Relaxed point defects in ZrTaC (F-43m)

Each is one defect in a periodic cell, named by the atoms that it adds and removes. Nearby atoms may have rearranged, and its site needn't be the most stable one. Unless it was free, the lattice is the bulk crystal's, which may come from another functional.

One C vacancy (C23Ta24Zr24), relaxed in r2SCAN:
71
Lattice="9.0365 -4.5182 4.5182 18.073 0 0 13.5547 -4.5182 18.073" pbc="T T T"
Zr 7.919 -1.115 1.117
Zr 16.977 -1.099 1.129
C 10.208 -1.171 1.187
Ta 12.386 -1.158 1.169
C 19.27 -1.155 1.201
Zr 7.927 -3.388 3.415
Zr 16.967 -3.405 3.406
C 10.214 -3.321 3.356
Ta 12.389 -3.343 3.36
C 19.26 -3.329 3.354
C 12.389 -1.164 3.351
Zr 5.57 -1.149 3.369
Ta 10.203 -1.141 3.371
Zr 14.681 -1.11 3.405
Ta 19.13 -1.113 3.413
Zr 19.199 -3.39 5.624
Zr 10.169 -3.403 5.657
Ta 14.693 -3.379 5.694
C 16.885 -3.355 5.701
C 7.854 -3.324 5.69
Ta 23.735 -3.336 5.66
C 23.767 -3.338 7.849
Zr 12.407 -3.459 7.889
Ta 16.896 -3.38 7.881
Zr 21.487 -3.392 7.926
C 14.728 -3.347 7.855
Ta 25.943 -3.335 7.859
Zr 30.48 -5.669 10.089
Zr 14.641 -3.429 10.125
C 14.729 -5.697 10.206
Ta 16.898 -5.664 10.181
C 23.768 -5.704 10.215
Ta 25.944 -5.701 10.212
Zr 21.486 -5.624 10.163
Ta 10.208 -3.387 10.173
Zr 23.718 -3.401 10.153
C 12.37 -3.35 10.208
Ta 19.251 -3.349 10.201
C 21.429 -3.328 10.222
Ta 14.701 -5.671 12.373
C 16.892 -5.677 12.371
Ta 23.742 -5.7 12.399
C 25.927 -5.704 12.395
Zr 19.193 -5.628 12.44
Zr 28.23 -5.636 12.442
C 10.219 -3.356 12.367
Ta 12.399 -3.378 12.376
Zr 16.956 -3.394 12.439
C 19.256 -3.335 12.383
Ta 21.442 -3.341 12.402
Zr 25.997 -3.404 12.454
C 19.247 -5.709 14.723
Ta 21.43 -5.703 14.701
C 28.3 -5.687 14.733
Ta 30.484 -5.663 14.725
Zr 16.955 -5.633 14.673
Zr 25.998 -5.62 14.677
Ta 19.244 -5.703 16.9
C 21.425 -5.704 16.887
Ta 28.28 -5.673 16.909
C 30.461 -5.682 16.911
Zr 23.709 -5.619 16.959
Zr 32.756 -5.619 16.985
Ta 16.968 -5.632 19.141
Ta 23.748 -7.868 19.247
C 25.929 -7.861 19.249
Zr 28.222 -7.923 19.192
Zr 37.25 -7.906 19.199
C 34.979 -7.85 19.261
Ta 32.854 -7.803 19.302
Ta 35.036 -7.971 21.48
